Relaxed crystal structures

Mn7F16 (R-3), relaxed in r2SCAN:
{"group": "R-3", "cell": {"a": 6.469, "c": 25.779}, "sites": [["Mn", "3a", 0, 0, 0], ["Mn", "18f", 0.0035, 0.366, 0.8869], ["F", "6c", 0, 0, 0.2352], ["F", "6c", 0, 0, 0.4305], ["F", "18f", 0.0187, 0.2783, 0.1384], ["F", "18f", 0.0075, 0.2386, 0.9571]]}

Mn7F16 (C2/m), relaxed in r2SCAN:
{"group": "C2/m", "cell": {"a": 9.382, "b": 6.769, "c": 9.494, "beta": 94.57}, "sites": [["Mn", "2a", 0, 0, 0], ["Mn", "4i", 0.1236, 0, 0.6291], ["Mn", "4i", 0.2609, 0, 0.2607], ["Mn", "4i", 0.3759, 0, 0.8688], ["F", "4i", 0.0859, 0, 0.3969], ["F", "4i", 0.1489, 0, 0.8546], ["F", "4i", 0.3239, 0, 0.6521], ["F", "4i", 0.3997, 0, 0.0957], ["F", "8j", 0.1296, 0.1936, 0.1334], ["F", "8j", 0.1299, 0.2774, 0.6388]]}
